Relaxed crystal structures

SiSe2 (P21/c), relaxed in r2SCAN+D4:
{"group": "P2_1/c", "cell": {"a": 6.352, "b": 17.037, "c": 6.193, "beta": 100.61}, "sites": [["Si", "4e", 0.1223, 0.0645, 0.1215], ["Si", "4e", 0.3625, 0.1951, 0.3554], ["Se", "4e", 0.0081, 0.0481, 0.7529], ["Se", "4e", -0.0025, 0.6806, 0.2609], ["Se", "4e", 0.4902, 0.1926, 0.726], ["Se", "4e", 0.4822, 0.0783, 0.243]]}

AcSiSe3 (P21/c), relaxed in r2SCAN+D4:
{"group": "P2_1/c", "cell": {"a": 6.926, "b": 8.109, "c": 11.82, "beta": 124.1}, "sites": [["Ac", "4e", 0.2053, 0.1206, 0.2492], ["Si", "4e", 0.1362, 0.5989, 0.0651], ["Se", "4e", 0.0831, 0.1887, 0.9389], ["Se", "4e", 0.2952, 0.6865, 0.9519], ["Se", "4e", 0.3895, 0.0093, 0.7736]]}

GeSiSe3 (C2/m), relaxed in r2SCAN+D4:
{"group": "C2/m", "cell": {"a": 11.961, "b": 3.628, "c": 11.744, "beta": 91.13}, "sites": [["Ge", "4i", 0.1008, 0, 0.125], ["Si", "4i", 0.3904, 0, 0.2952], ["Se", "4i", 0.148, 0, 0.5887], ["Se", "4i", 0.3113, 0, 0.1213], ["Se", "4i", 0.4165, 0, 0.7201]]}

GeSiSe3 (P21/c), relaxed in r2SCAN+D4:
{"group": "P2_1/c", "cell": {"a": 7.879, "b": 10.532, "c": 7.014, "beta": 116.49}, "sites": [["Ge", "4e", 0.2466, 0.9875, 0.7134], ["Si", "4e", 0.2863, 0.2023, 0.1156], ["Se", "4e", 0.2464, 0.9917, 0.0633], ["Se", "4e", 0.0219, 0.3205, 0.0563], ["Se", "4e", 0.4789, 0.2105, 0.4813]]}

GeSiSe3 (P21/c), relaxed in r2SCAN+D4:
{"group": "P2_1/c", "cell": {"a": 7.414, "b": 10.216, "c": 7.051, "beta": 105.12}, "sites": [["Ge", "4e", 0.0991, 0.8981, 0.2282], ["Si", "4e", 0.6849, 0.7944, -0.0172], ["Se", "4e", 0.7777, 1, 0.0895], ["Se", "4e", -0.0419, 0.6849, 0.0476], ["Se", "4e", 0.4953, 0.7932, 0.6648]]}

Cu2SiSe3 (Cc), relaxed in r2SCAN+D4:
{"group": "Cc", "cell": {"a": 6.646, "b": 11.679, "c": 6.652, "beta": 108.47}, "sites": [["Cu", "4a", 0, 0.0867, 0], ["Cu", "4a", 0.0077, 0.2551, 0.5015], ["Si", "4a", 0.0256, 0.415, 0.0231], ["Se", "4a", 0.3829, 0.4152, 0.1216], ["Se", "4a", 0.3864, 0.0787, 0.1433], ["Se", "4a", 0.3865, 0.2422, 0.6253]]}

Cu2SiSe3 (P31), relaxed in r2SCAN+D4:
{"group": "P3_1", "cell": {"a": 6.696, "c": 9.47}, "sites": [["Si", "3a", 0.2237, 0.1237, 0], ["Cu", "3a", 0.5517, 0.778, 0.0125], ["Cu", "3a", 0.8825, 0.4418, 0.0154], ["Se", "3a", 0.2151, 0.105, 0.2548], ["Se", "3a", 0.5587, 0.7751, 0.2631], ["Se", "3a", 0.8883, 0.4299, 0.268]]}

Li2SiSe3 (Cmc21), relaxed in r2SCAN+D4:
{"group": "Cmc2_1", "cell": {"a": 12.152, "b": 7.074, "c": 6.338}, "sites": [["Li", "8b", 0.165, 0.1525, 0], ["Si", "4a", 0, 0.3367, 0.4848], ["Se", "4a", 0, 0.3532, 0.8595], ["Se", "8b", 0.1547, 0.1918, 0.3941]]}

SiSe (R3m), relaxed in r2SCAN+D4:
{"group": "R3m", "cell": {"a": 3.793, "c": 10.219}, "sites": [["Si", "3a", 0, 0, 0], ["Se", "3a", 0, 0, 0.4597]]}
